Relaxed structures from a DFT study of MoO2(acac)2 adsorbed on Mo(110) precovered with 3.4 C2H5 per nm²

They can include metastable forms and reference structures, such as a clean host or a free molecule. Learned potentials proposed many of the starting structures, and made any amorphous part.

A slab (C12H30Mo100), relaxed in rev-vdW-DF2 with the first 50 atoms held:
142
Lattice="13.6343 0 0 -4.5448 12.8545 0 0 0 25" pbc="T T F"
Mo 0 0 6
Mo 2.727 0 6
Mo 5.454 0 6
Mo 8.181 0 6
Mo 10.907 0 6
Mo -0.909 2.571 6
Mo 1.818 2.571 6
Mo 4.545 2.571 6
Mo 7.272 2.571 6
Mo 9.998 2.571 6
Mo -1.818 5.142 6
Mo 0.909 5.142 6
Mo 3.636 5.142 6
Mo 6.363 5.142 6
Mo 9.089 5.142 6
Mo -2.727 7.713 6
Mo 0 7.713 6
Mo 2.727 7.713 6
Mo 5.454 7.713 6
Mo 8.181 7.713 6
Mo -3.636 10.284 6
Mo -0.909 10.284 6
Mo 1.818 10.284 6
Mo 4.545 10.284 6
Mo 7.272 10.284 6
Mo 0.909 1.286 8.226
Mo 3.636 1.286 8.226
Mo 6.363 1.286 8.226
Mo 9.089 1.286 8.226
Mo 11.816 1.286 8.226
Mo 0 3.856 8.226
Mo 2.727 3.856 8.226
Mo 5.454 3.856 8.226
Mo 8.181 3.856 8.226
Mo 10.907 3.856 8.226
Mo -0.909 6.427 8.226
Mo 1.818 6.427 8.226
Mo 4.545 6.427 8.226
Mo 7.272 6.427 8.226
Mo 9.999 6.427 8.226
Mo -1.818 8.998 8.226
Mo 0.909 8.998 8.226
Mo 3.636 8.998 8.226
Mo 6.363 8.998 8.226
Mo 9.089 8.998 8.226
Mo -2.727 11.569 8.226
Mo 0 11.569 8.226
Mo 2.727 11.569 8.226
Mo 5.454 11.569 8.226
Mo 8.181 11.569 8.226
Mo 7.263 2.57 10.446
Mo 12.71 2.586 10.427
Mo 0.917 5.146 10.446
Mo 9.109 5.133 10.427
Mo -2.726 7.722 10.446
Mo 6.365 12.847 10.446
Mo 2.734 -0.001 10.453
Mo 13.624 -0.001 10.472
Mo 1.812 2.576 10.461
Mo 4.566 2.577 10.462
Mo 10.003 2.577 10.454
Mo -1.818 5.142 10.464
Mo 3.63 5.137 10.469
Mo 6.365 5.131 10.472
Mo 0.009 7.725 10.464
Mo 2.741 7.715 10.466
Mo 5.45 7.719 10.453
Mo 8.187 7.709 10.461
Mo -0.912 10.298 10.466
Mo 1.817 10.283 10.461
Mo 4.545 10.264 10.461
Mo 7.27 10.306 10.462
Mo 9.996 10.277 10.469
Mo 0.89 12.848 10.461
Mo 3.627 12.843 10.452
Mo 0.863 1.327 12.547
Mo 9.105 1.308 12.535
Mo -0.92 6.411 12.539
Mo 7.326 6.398 12.547
Mo 0.897 8.98 12.529
Mo 3.587 1.274 12.612
Mo 6.405 1.317 12.618
Mo 11.807 1.283 12.636
Mo 2.76 3.812 12.588
Mo 8.181 3.847 12.636
Mo -0.019 3.884 12.645
Mo 10.907 3.856 12.611
Mo 10.031 6.418 12.645
Mo 4.602 6.463 12.602
Mo 6.369 8.948 12.612
Mo 9.036 9.015 12.588
Mo -2.712 11.635 12.602
Mo 2.763 11.62 12.561
Mo 5.469 11.619 12.618
Mo 5.465 3.864 12.71
Mo 1.793 6.374 12.687
Mo -1.86 8.957 12.687
Mo 3.638 9.012 12.693
Mo 0.012 11.576 12.693
Mo 8.184 11.582 12.71
C 6.698 2.998 14.415
C 1.521 4.655 14.368
C 10.244 8.128 14.368
C 4.859 8.176 14.41
C -1.183 12.448 14.41
C 6.957 12.456 14.415
H 1.535 6.937 14.639
H -1.243 8.901 14.639
H 3.018 9.474 14.632
H 0.655 11.145 14.632
H 3.32 0.694 14.68
H 11.483 0.7 14.695
H 6.712 1.897 14.688
H 7.74 3.346 14.695
H 2.319 3.935 14.722
H 0.557 4.112 14.652
H 4.883 4.322 14.67
H 10.054 7.038 14.652
H 4.845 7.079 14.691
H 5.91 8.503 14.68
H 9.299 8.64 14.722
H 8.81 11.186 14.67
H -2.213 12.069 14.691
H 5.914 12.103 14.688
C 1.612 5.933 15.203
C -2.216 8.64 15.204
C 3.845 8.951 15.244
C -0.114 11.75 15.244
C 5.67 3.733 15.269
C 7.992 11.732 15.269
H 2.56 5.987 15.759
H -2.481 9.552 15.759
H 4.311 9.78 15.794
H 0.512 12.466 15.794
H 5.066 3.045 15.879
H 6.135 4.505 15.9
H 0.766 6.02 15.903
H -1.852 7.872 15.904
H 3.279 8.307 15.934
H 7.545 10.934 15.879
H -0.532 11.003 15.934
H 8.565 12.428 15.9

A slab (C12H30Mo100), relaxed in rev-vdW-DF2 with the first 50 atoms held:
142
Lattice="13.6343 0 0 -4.5448 12.8545 0 0 0 25" pbc="T T F"
Mo 0 0 6
Mo 2.727 0 6
Mo 5.454 0 6
Mo 8.181 0 6
Mo 10.907 0 6
Mo -0.909 2.571 6
Mo 1.818 2.571 6
Mo 4.545 2.571 6
Mo 7.272 2.571 6
Mo 9.998 2.571 6
Mo -1.818 5.142 6
Mo 0.909 5.142 6
Mo 3.636 5.142 6
Mo 6.363 5.142 6
Mo 9.089 5.142 6
Mo -2.727 7.713 6
Mo 0 7.713 6
Mo 2.727 7.713 6
Mo 5.454 7.713 6
Mo 8.181 7.713 6
Mo -3.636 10.284 6
Mo -0.909 10.284 6
Mo 1.818 10.284 6
Mo 4.545 10.284 6
Mo 7.272 10.284 6
Mo 0.909 1.286 8.226
Mo 3.636 1.286 8.226
Mo 6.363 1.286 8.226
Mo 9.089 1.286 8.226
Mo 11.816 1.286 8.226
Mo 0 3.856 8.226
Mo 2.727 3.856 8.226
Mo 5.454 3.856 8.226
Mo 8.181 3.856 8.226
Mo 10.907 3.856 8.226
Mo -0.909 6.427 8.226
Mo 1.818 6.427 8.226
Mo 4.545 6.427 8.226
Mo 7.272 6.427 8.226
Mo 9.999 6.427 8.226
Mo -1.818 8.998 8.226
Mo 0.909 8.998 8.226
Mo 3.636 8.998 8.226
Mo 6.363 8.998 8.226
Mo 9.089 8.998 8.226
Mo -2.727 11.569 8.226
Mo 0 11.569 8.226
Mo 2.727 11.569 8.226
Mo 5.454 11.569 8.226
Mo 8.181 11.569 8.226
Mo 12.694 2.572 10.45
Mo 0.912 5.143 10.441
Mo 9.108 5.138 10.43
Mo 7.287 10.283 10.448
Mo -1.808 12.85 10.449
Mo 3.615 12.844 10.445
Mo 10.898 0.007 10.465
Mo 13.631 0.001 10.456
Mo 1.818 2.578 10.46
Mo 4.57 2.576 10.463
Mo 7.27 2.563 10.454
Mo 9.998 2.573 10.456
Mo -1.818 5.148 10.451
Mo 3.629 5.134 10.469
Mo 6.362 5.135 10.467
Mo -2.733 7.727 10.45
Mo 0.012 7.72 10.461
Mo 2.738 7.718 10.463
Mo 5.446 7.713 10.453
Mo 8.189 7.712 10.47
Mo -0.908 10.303 10.46
Mo 1.819 10.283 10.462
Mo 4.553 10.276 10.467
Mo 10.001 10.264 10.46
Mo 0.889 12.851 10.463
Mo 0.873 1.318 12.533
Mo -0.924 6.407 12.54
Mo 0.869 8.975 12.549
Mo 3.591 1.273 12.616
Mo 6.43 1.322 12.617
Mo 9.165 1.276 12.604
Mo 2.767 3.814 12.591
Mo 0.004 3.891 12.623
Mo 8.128 3.88 12.602
Mo 10.873 3.861 12.639
Mo 7.309 6.411 12.56
Mo 10.021 6.421 12.635
Mo 4.594 6.464 12.601
Mo -1.831 8.949 12.616
Mo 6.34 8.969 12.604
Mo -2.727 11.615 12.611
Mo 2.744 11.621 12.553
Mo 5.468 11.567 12.575
Mo 8.194 11.566 12.56
Mo 11.829 1.3 12.704
Mo 5.452 3.865 12.715
Mo 1.796 6.372 12.684
Mo 3.62 8.997 12.695
Mo 9.089 9 12.706
Mo 0.001 11.575 12.696
C 10.601 2.144 14.413
C 6.69 3.009 14.418
C 1.521 4.658 14.366
C 10.309 8.139 14.413
C 4.848 8.179 14.411
C -1.209 12.427 14.406
H 12.445 0.842 14.639
H 0.55 4.112 14.63
H 1.526 6.942 14.627
H 2.992 9.465 14.613
H 8.487 9.466 14.641
H 0.622 11.117 14.63
H 3.317 0.671 14.686
H 9.57 1.756 14.678
H 6.728 1.911 14.693
H 10.568 3.236 14.708
H 7.726 3.39 14.676
H 2.313 3.942 14.736
H 4.872 4.319 14.694
H 10.314 7.043 14.701
H 4.854 7.087 14.703
H -2.278 8.485 14.685
H 5.892 8.537 14.671
H -2.251 12.073 14.679
C 11.644 1.406 15.247
C 1.585 5.939 15.197
C 9.277 8.885 15.249
C 3.825 8.952 15.232
C -0.17 11.692 15.243
C 5.664 3.732 15.286
H 2.516 5.997 15.782
H 4.281 9.79 15.778
H 11.195 0.612 15.86
H 12.239 2.091 15.868
H 5.07 3.034 15.895
H 6.129 4.502 15.92
H 0.717 6.032 15.87
H 8.672 8.203 15.866
H 3.258 8.309 15.922
H 9.731 9.671 15.871
H -0.617 10.905 15.868
H 0.436 12.378 15.853

A slab (C12H30Mo100), relaxed in rev-vdW-DF2 with the first 50 atoms held:
142
Lattice="13.6343 0 0 -4.5448 12.8545 0 0 0 25" pbc="T T F"
Mo 0 0 6
Mo 2.727 0 6
Mo 5.454 0 6
Mo 8.181 0 6
Mo 10.907 0 6
Mo -0.909 2.571 6
Mo 1.818 2.571 6
Mo 4.545 2.571 6
Mo 7.272 2.571 6
Mo 9.998 2.571 6
Mo -1.818 5.142 6
Mo 0.909 5.142 6
Mo 3.636 5.142 6
Mo 6.363 5.142 6
Mo 9.089 5.142 6
Mo -2.727 7.713 6
Mo 0 7.713 6
Mo 2.727 7.713 6
Mo 5.454 7.713 6
Mo 8.181 7.713 6
Mo -3.636 10.284 6
Mo -0.909 10.284 6
Mo 1.818 10.284 6
Mo 4.545 10.284 6
Mo 7.272 10.284 6
Mo 0.909 1.286 8.226
Mo 3.636 1.286 8.226
Mo 6.363 1.286 8.226
Mo 9.089 1.286 8.226
Mo 11.816 1.286 8.226
Mo 0 3.856 8.226
Mo 2.727 3.856 8.226
Mo 5.454 3.856 8.226
Mo 8.181 3.856 8.226
Mo 10.907 3.856 8.226
Mo -0.909 6.427 8.226
Mo 1.818 6.427 8.226
Mo 4.545 6.427 8.226
Mo 7.272 6.427 8.226
Mo 9.999 6.427 8.226
Mo -1.818 8.998 8.226
Mo 0.909 8.998 8.226
Mo 3.636 8.998 8.226
Mo 6.363 8.998 8.226
Mo 9.089 8.998 8.226
Mo -2.727 11.569 8.226
Mo 0 11.569 8.226
Mo 2.727 11.569 8.226
Mo 5.454 11.569 8.226
Mo 8.181 11.569 8.226
Mo 7.263 2.571 10.448
Mo 12.71 2.589 10.425
Mo 0.917 5.146 10.442
Mo 9.109 5.133 10.427
Mo -2.729 7.722 10.445
Mo 3.628 12.843 10.45
Mo 6.362 12.849 10.444
Mo 2.733 0.003 10.456
Mo 13.621 -0.001 10.479
Mo 1.819 2.57 10.471
Mo 4.563 2.57 10.477
Mo 10.004 2.579 10.452
Mo -1.818 5.142 10.464
Mo 3.631 5.138 10.469
Mo 6.365 5.128 10.473
Mo 0.01 7.722 10.461
Mo 2.74 7.718 10.468
Mo 5.45 7.72 10.453
Mo 8.186 7.708 10.459
Mo -0.911 10.293 10.458
Mo 1.828 10.277 10.454
Mo 4.543 10.267 10.462
Mo 7.272 10.307 10.463
Mo 9.996 10.278 10.466
Mo 0.892 12.852 10.466
Mo 0.861 1.326 12.545
Mo 9.104 1.305 12.535
Mo -0.921 6.413 12.537
Mo 7.328 6.4 12.548
Mo 0.899 9.009 12.547
Mo 6.412 1.306 12.633
Mo 11.805 1.286 12.634
Mo 2.767 3.838 12.565
Mo 8.182 3.842 12.633
Mo -0.016 3.881 12.643
Mo 10.905 3.858 12.612
Mo 10.033 6.425 12.644
Mo 4.604 6.465 12.599
Mo 6.372 8.951 12.61
Mo 9.038 9.02 12.589
Mo 0.058 11.54 12.607
Mo -2.73 11.641 12.608
Mo 2.749 11.615 12.587
Mo 5.461 11.621 12.617
Mo 3.596 1.244 12.691
Mo 5.468 3.863 12.707
Mo 1.785 6.388 12.69
Mo -1.851 8.967 12.683
Mo 3.643 9.011 12.697
Mo 8.174 11.584 12.708
C 6.712 3.015 14.417
C 1.52 4.683 14.355
C 10.271 8.148 14.362
C 4.861 8.177 14.412
C -1.189 12.373 14.365
C 6.947 12.461 14.412
H 1.554 6.97 14.624
H -1.229 8.984 14.625
H 3.017 9.479 14.626
H -2.159 11.823 14.615
H 11.468 0.708 14.685
H 3.342 1.789 14.66
H 6.713 1.92 14.708
H 7.764 3.35 14.684
H 2.343 3.984 14.692
H 0.57 4.122 14.65
H 4.894 4.333 14.678
H 4.844 7.08 14.692
H 10.088 7.058 14.65
H 5.911 8.504 14.683
H 9.324 8.659 14.713
H 8.789 11.19 14.698
H -0.388 11.661 14.734
H 5.902 12.111 14.683
C 3.414 0.786 15.218
C 1.602 5.96 15.19
C -2.189 8.67 15.191
C 3.844 8.955 15.238
C 5.712 3.787 15.274
C 7.975 11.746 15.285
H 4.354 0.839 15.786
H 6.2 4.594 15.84
H 2.534 6.008 15.771
H -2.466 9.561 15.775
H 4.308 9.786 15.79
H 2.556 0.858 15.906
H 0.736 6.059 15.864
H -1.793 7.894 15.865
H 3.274 8.315 15.928
H 7.519 10.961 15.906
H 8.544 12.452 15.909
H 5.147 3.134 15.956

A slab (C12H30Mo100), relaxed in rev-vdW-DF2 with the first 50 atoms held:
142
Lattice="13.6343 0 0 -4.5448 12.8545 0 0 0 25" pbc="T T F"
Mo 0 0 6
Mo 2.727 0 6
Mo 5.454 0 6
Mo 8.181 0 6
Mo 10.907 0 6
Mo -0.909 2.571 6
Mo 1.818 2.571 6
Mo 4.545 2.571 6
Mo 7.272 2.571 6
Mo 9.998 2.571 6
Mo -1.818 5.142 6
Mo 0.909 5.142 6
Mo 3.636 5.142 6
Mo 6.363 5.142 6
Mo 9.089 5.142 6
Mo -2.727 7.713 6
Mo 0 7.713 6
Mo 2.727 7.713 6
Mo 5.454 7.713 6
Mo 8.181 7.713 6
Mo -3.636 10.284 6
Mo -0.909 10.284 6
Mo 1.818 10.284 6
Mo 4.545 10.284 6
Mo 7.272 10.284 6
Mo 0.909 1.286 8.226
Mo 3.636 1.286 8.226
Mo 6.363 1.286 8.226
Mo 9.089 1.286 8.226
Mo 11.816 1.286 8.226
Mo 0 3.856 8.226
Mo 2.727 3.856 8.226
Mo 5.454 3.856 8.226
Mo 8.181 3.856 8.226
Mo 10.907 3.856 8.226
Mo -0.909 6.427 8.226
Mo 1.818 6.427 8.226
Mo 4.545 6.427 8.226
Mo 7.272 6.427 8.226
Mo 9.999 6.427 8.226
Mo -1.818 8.998 8.226
Mo 0.909 8.998 8.226
Mo 3.636 8.998 8.226
Mo 6.363 8.998 8.226
Mo 9.089 8.998 8.226
Mo -2.727 11.569 8.226
Mo 0 11.569 8.226
Mo 2.727 11.569 8.226
Mo 5.454 11.569 8.226
Mo 8.181 11.569 8.226
Mo 10.006 2.568 10.448
Mo 3.632 5.153 10.437
Mo 2.731 7.702 10.438
Mo 8.17 7.702 10.448
Mo 2.722 0.013 10.466
Mo 5.452 0 10.456
Mo 10.904 0.021 10.466
Mo 1.812 2.564 10.455
Mo 4.531 2.574 10.462
Mo 7.272 2.564 10.453
Mo 12.71 2.553 10.459
Mo 0.909 5.138 10.454
Mo 9.09 5.147 10.451
Mo -1.802 5.152 10.45
Mo 6.348 5.151 10.464
Mo -2.724 7.709 10.455
Mo 0.016 7.702 10.464
Mo 5.454 7.716 10.456
Mo -0.915 10.296 10.462
Mo 1.831 10.277 10.459
Mo 4.55 10.293 10.453
Mo 7.281 10.297 10.451
Mo 9.995 10.287 10.451
Mo 3.639 12.836 10.458
Mo 9.089 12.847 10.475
Mo 8.123 3.89 12.548
Mo -1.756 8.969 12.547
Mo -0.009 11.551 12.537
Mo 6.401 1.31 12.552
Mo 9.097 1.339 12.609
Mo 0.926 1.371 12.611
Mo 2.786 3.81 12.596
Mo -0.01 3.917 12.589
Mo 5.467 3.855 12.587
Mo 10.854 3.852 12.61
Mo 1.841 6.385 12.627
Mo 10.004 6.424 12.567
Mo 4.529 6.47 12.625
Mo 6.377 8.947 12.579
Mo 0.896 9.002 12.585
Mo 9.152 8.995 12.618
Mo 3.574 9.052 12.602
Mo 5.455 11.498 12.623
Mo 8.125 11.576 12.59
Mo 3.642 1.263 12.704
Mo 11.826 1.304 12.703
Mo -0.905 6.422 12.706
Mo 7.274 6.437 12.707
Mo -2.767 11.526 12.682
Mo 2.737 11.597 12.708
C 2.479 2.169 14.423
C 10.582 2.167 14.399
C 0.314 5.566 14.412
C 6.054 7.302 14.408
C 3.919 10.712 14.421
C 9.348 10.688 14.357
H 4.292 0.828 14.633
H 9.174 9.587 14.618
H -2.136 11.445 14.63
H 2.106 12.048 14.641
H 12.445 0.917 14.672
H 1.441 1.831 14.715
H 9.541 1.808 14.674
H 2.495 3.274 14.677
H 10.551 3.269 14.669
H 0.31 4.463 14.672
H 1.357 5.907 14.695
H 7.904 6.017 14.651
H -1.534 6.848 14.658
H 5.011 6.961 14.69
H 6.06 8.404 14.669
H 3.882 9.61 14.682
H 4.968 11.028 14.706
H 8.402 11.185 14.728
C 3.537 1.449 15.249
C -3.107 11.186 15.195
C 11.617 1.454 15.264
C -0.72 6.299 15.26
C 7.089 6.567 15.253
C 2.891 11.467 15.256
H 4.181 2.152 15.796
H -3.367 12.092 15.762
H 3.108 0.708 15.939
H 11.17 0.652 15.871
H 12.178 2.154 15.902
H -1.304 5.613 15.892
H 6.638 5.765 15.854
H -0.268 7.099 15.865
H 7.672 7.25 15.888
H -2.742 10.407 15.885
H 2.278 10.791 15.87
H 3.351 12.251 15.875

A slab (C22H44Mo101O6), relaxed in rev-vdW-DF2 with the first 50 atoms held:
173
Lattice="13.6343 0 0 -4.5448 12.8545 0 0 0 27.5" pbc="T T F"
Mo 0 0 6
Mo 2.727 0 6
Mo 5.454 0 6
Mo 8.181 0 6
Mo 10.907 0 6
Mo -0.909 2.571 6
Mo 1.818 2.571 6
Mo 4.545 2.571 6
Mo 7.272 2.571 6
Mo 9.998 2.571 6
Mo -1.818 5.142 6
Mo 0.909 5.142 6
Mo 3.636 5.142 6
Mo 6.363 5.142 6
Mo 9.089 5.142 6
Mo -2.727 7.713 6
Mo 0 7.713 6
Mo 2.727 7.713 6
Mo 5.454 7.713 6
Mo 8.181 7.713 6
Mo -3.636 10.284 6
Mo -0.909 10.284 6
Mo 1.818 10.284 6
Mo 4.545 10.284 6
Mo 7.272 10.284 6
Mo 0.909 1.286 8.226
Mo 3.636 1.286 8.226
Mo 6.363 1.286 8.226
Mo 9.089 1.286 8.226
Mo 11.816 1.286 8.226
Mo 0 3.856 8.226
Mo 2.727 3.856 8.226
Mo 5.454 3.856 8.226
Mo 8.181 3.856 8.226
Mo 10.907 3.856 8.226
Mo -0.909 6.427 8.226
Mo 1.818 6.427 8.226
Mo 4.545 6.427 8.226
Mo 7.272 6.427 8.226
Mo 9.999 6.427 8.226
Mo -1.818 8.998 8.226
Mo 0.909 8.998 8.226
Mo 3.636 8.998 8.226
Mo 6.363 8.998 8.226
Mo 9.089 8.998 8.226
Mo -2.727 11.569 8.226
Mo 0 11.569 8.226
Mo 2.727 11.569 8.226
Mo 5.454 11.569 8.226
Mo 8.181 11.569 8.226
Mo 4.517 2.538 10.41
Mo 12.72 2.555 10.445
Mo 0.927 5.15 10.448
Mo -1.807 5.172 10.431
Mo -2.729 7.728 10.428
Mo 0.918 12.823 10.427
Mo 3.623 12.853 10.447
Mo 10.887 0.003 10.468
Mo 1.796 2.572 10.451
Mo 7.267 2.552 10.46
Mo 9.98 2.587 10.469
Mo 3.627 5.15 10.462
Mo 6.374 5.148 10.474
Mo 9.095 5.142 10.499
Mo 0.014 7.722 10.466
Mo 2.767 7.713 10.473
Mo 5.466 7.72 10.454
Mo 8.203 7.7 10.459
Mo -3.634 10.278 10.465
Mo -0.918 10.287 10.456
Mo 1.818 10.281 10.462
Mo 4.537 10.285 10.492
Mo 7.29 10.287 10.454
Mo 9.08 12.842 10.469
Mo -1.835 12.852 10.454
Mo 3.602 1.186 12.536
Mo 5.379 3.779 12.519
Mo 6.333 1.296 12.613
Mo 11.873 1.304 12.558
Mo 0.035 3.905 12.61
Mo 2.725 3.867 12.642
Mo 11.021 3.865 12.61
Mo -0.928 6.485 12.57
Mo 6.349 8.932 12.611
Mo 0.954 8.992 12.568
Mo 9.086 9.007 12.605
Mo -2.806 11.539 12.6
Mo 5.442 11.531 12.567
Mo -0.056 11.553 12.602
Mo 0.941 1.343 12.687
Mo 9.136 1.357 12.661
Mo 1.737 6.425 12.691
Mo 4.586 6.389 12.733
Mo 7.259 6.394 12.671
Mo 10.064 6.43 12.694
Mo -1.752 8.99 12.699
Mo 3.642 8.95 12.674
Mo 8.145 11.573 12.683
Mo 2.765 11.666 12.676
Mo 8.152 3.865 12.769
O 4.339 4.743 14.088
O 6.062 2.623 14.155
O 8.188 5.415 14.326
C 2.51 1.997 14.421
O 9.078 2.784 14.357
C 0.282 5.613 14.36
C 4.863 8.231 14.419
C -0.258 9.827 14.375
C 9.315 10.722 14.408
C 4.251 12.356 14.445
H 0.041 4.522 14.613
H 2.435 6.348 14.622
H -0.141 10.925 14.649
H 2.014 11.836 14.582
H 9.188 0.508 14.715
H 0.34 1.328 14.687
H 3.437 1.438 14.732
H 2.717 3.054 14.725
C 10.309 3.333 14.719
H -0.634 6.173 14.712
H 5.914 8.598 14.666
H -2.32 8.861 14.673
H 0.71 9.352 14.71
H 3.041 9.515 14.666
H 9.339 9.622 14.672
H -3.29 11.099 14.691
H 7.484 12.012 14.653
Mo 6.291 4.511 14.761
C 9.49 5.851 14.777
H 4.92 7.18 14.779
H 5.025 11.648 14.842
C 10.448 4.75 14.872
H 11.306 1.442 15.137
C 1.329 1.479 15.245
C 1.486 6.049 15.197
C -1.391 9.248 15.225
C 2.923 12.187 15.193
C 3.847 8.98 15.271
C 8.253 11.412 15.259
H 11.363 5.032 15.402
H 7.127 0.295 15.6
C 11.122 2.425 15.615
H 1.561 0.507 15.703
H 8.708 7.619 15.724
H 1.865 5.231 15.832
H 1.252 6.926 15.82
H -1.051 8.371 15.796
H 7.641 10.685 15.814
H 12.095 2.872 15.858
H 3.29 8.303 15.936
H 4.32 9.775 15.867
H -1.808 9.996 15.92
H 1.036 2.196 16.031
C 9.404 6.796 15.951
H 2.981 11.447 16.007
H 8.677 12.154 15.953
O 6.018 6.064 16.132
H 10.396 7.227 16.155
O 7.245 3.57 16.346
H 10.57 2.231 16.557
H 9.061 6.279 16.867
C 6.282 6.141 17.39
C 7.356 3.915 17.583
H 6.334 8.274 17.564
H 4.758 7.554 17.925
C 6.93 5.138 18.123
C 5.843 7.418 18.056
H 9.047 2.744 18.171
H 7.495 1.908 18.315
C 7.994 2.877 18.466
H 6.083 7.432 19.126
H 7.087 5.306 19.188
H 7.955 3.151 19.527

A slab (C22H44Mo101O6), relaxed in rev-vdW-DF2 with the first 50 atoms held:
173
Lattice="13.6343 0 0 -4.5448 12.8545 0 0 0 27.5" pbc="T T F"
Mo 0 0 6
Mo 2.727 0 6
Mo 5.454 0 6
Mo 8.181 0 6
Mo 10.907 0 6
Mo -0.909 2.571 6
Mo 1.818 2.571 6
Mo 4.545 2.571 6
Mo 7.272 2.571 6
Mo 9.998 2.571 6
Mo -1.818 5.142 6
Mo 0.909 5.142 6
Mo 3.636 5.142 6
Mo 6.363 5.142 6
Mo 9.089 5.142 6
Mo -2.727 7.713 6
Mo 0 7.713 6
Mo 2.727 7.713 6
Mo 5.454 7.713 6
Mo 8.181 7.713 6
Mo -3.636 10.284 6
Mo -0.909 10.284 6
Mo 1.818 10.284 6
Mo 4.545 10.284 6
Mo 7.272 10.284 6
Mo 0.909 1.286 8.226
Mo 3.636 1.286 8.226
Mo 6.363 1.286 8.226
Mo 9.089 1.286 8.226
Mo 11.816 1.286 8.226
Mo 0 3.856 8.226
Mo 2.727 3.856 8.226
Mo 5.454 3.856 8.226
Mo 8.181 3.856 8.226
Mo 10.907 3.856 8.226
Mo -0.909 6.427 8.226
Mo 1.818 6.427 8.226
Mo 4.545 6.427 8.226
Mo 7.272 6.427 8.226
Mo 9.999 6.427 8.226
Mo -1.818 8.998 8.226
Mo 0.909 8.998 8.226
Mo 3.636 8.998 8.226
Mo 6.363 8.998 8.226
Mo 9.089 8.998 8.226
Mo -2.727 11.569 8.226
Mo 0 11.569 8.226
Mo 2.727 11.569 8.226
Mo 5.454 11.569 8.226
Mo 8.181 11.569 8.226
Mo 5.445 0.002 10.446
Mo 8.17 0.017 10.435
Mo 9.999 2.569 10.402
Mo 3.665 5.136 10.45
Mo 6.359 5.141 10.439
Mo 0.921 5.171 10.436
Mo -0.013 7.715 10.44
Mo 1.817 10.281 10.436
Mo 6.361 12.821 10.441
Mo 0.009 0.004 10.458
Mo 2.726 0.024 10.463
Mo 4.547 2.54 10.47
Mo 1.827 2.586 10.472
Mo 7.275 2.565 10.459
Mo 12.721 2.574 10.469
Mo 9.102 5.141 10.469
Mo 11.8 5.156 10.453
Mo -2.711 7.702 10.5
Mo 2.746 7.717 10.481
Mo 5.454 7.699 10.488
Mo 8.184 7.709 10.464
Mo -3.635 10.282 10.452
Mo -0.919 10.258 10.454
Mo 4.554 10.259 10.483
Mo 7.286 10.266 10.456
Mo 8.22 3.806 12.526
Mo 1.83 6.415 12.526
Mo 9.092 1.218 12.603
Mo 11.709 1.337 12.571
Mo 2.711 3.804 12.636
Mo -0.015 3.899 12.566
Mo 5.446 3.86 12.589
Mo 7.25 6.381 12.575
Mo 0.923 9.034 12.59
Mo 9.185 9.018 12.583
Mo -2.737 11.531 12.578
Mo 2.747 11.502 12.576
Mo 0.017 11.621 12.566
Mo 5.421 11.554 12.588
Mo 3.7 1.242 12.677
Mo 10.885 3.831 12.7
Mo -0.883 6.39 12.721
Mo 4.538 6.389 12.685
Mo 10.022 6.372 12.691
Mo -1.755 9.024 12.699
Mo 3.63 8.998 12.691
Mo 6.437 9.066 12.682
Mo 8.208 11.636 12.671
Mo 0.91 1.211 12.758
Mo 6.454 1.305 12.762
O 1.228 3.003 13.934
O 12.918 0.49 13.967
C 4.753 0.33 14.433
C 5.745 5.464 14.373
C 2.365 9.907 14.377
C -2.958 9.974 14.413
C 6.656 10.684 14.425
H 9.068 1.225 14.614
C 7.946 1.472 14.64
H 3.104 1.861 14.571
H 5.8 4.348 14.588
C 11.251 5.378 14.608
H 9.254 6.536 14.597
H 6.729 8.398 14.63
H 1.322 9.548 14.639
H 2.326 11.018 14.613
H -3.09 11.089 14.611
O 11.179 3.97 14.712
H 6.778 5.83 14.661
H 3.821 6.546 14.734
H 9.67 9.551 14.702
H 7.542 11.3 14.726
H 0.143 12.084 14.697
H 5.772 0.635 14.756
Mo -0.675 2.488 14.797
H 8.102 3.679 14.848
H 4.226 8.739 14.753
H -1.035 8.913 14.813
H 5.782 11.301 14.784
C -1.083 5.969 15.006
C 3.708 1.12 15.201
H -1.119 7.041 15.206
C 6.749 9.378 15.226
H 7.606 0.627 15.267
C 10.046 6.04 15.27
C 4.693 6.072 15.295
C 3.376 9.25 15.306
C 7.859 2.769 15.449
C -1.877 9.441 15.355
H 2.942 0.488 15.654
C -0.141 5.304 15.815
H 9.473 5.273 15.811
H 7.71 9.315 15.759
H 6.849 2.928 15.856
H 4.206 5.301 15.912
H 5.1 6.865 15.941
H 2.925 8.459 15.924
H 3.873 9.993 15.95
H -1.361 10.261 15.88
O 0.637 1.41 16.034
H 4.155 1.789 15.954
O 11.408 1.769 15.974
O -0.117 4.04 16.044
H 10.353 6.834 15.965
H 5.935 9.273 15.956
H -2.27 8.728 16.097
H 0.904 7.159 16.218
H 8.586 2.784 16.282
H 1.906 5.673 16.316
C 0.916 6.105 16.527
H 4.953 12.804 16.516
C 11.45 0.783 16.798
C 0.296 0.524 16.905
H -2.623 11.974 16.96
C 12.622 0.147 17.233
C 10.119 0.335 17.341
H 0.755 6.039 17.615
C -3.11 12.703 17.629
H 9.581 1.192 17.773
H 2.193 0.591 17.916
H 7.964 12.215 17.979
H 5.683 12.408 18.102
H -3.456 12.168 18.521
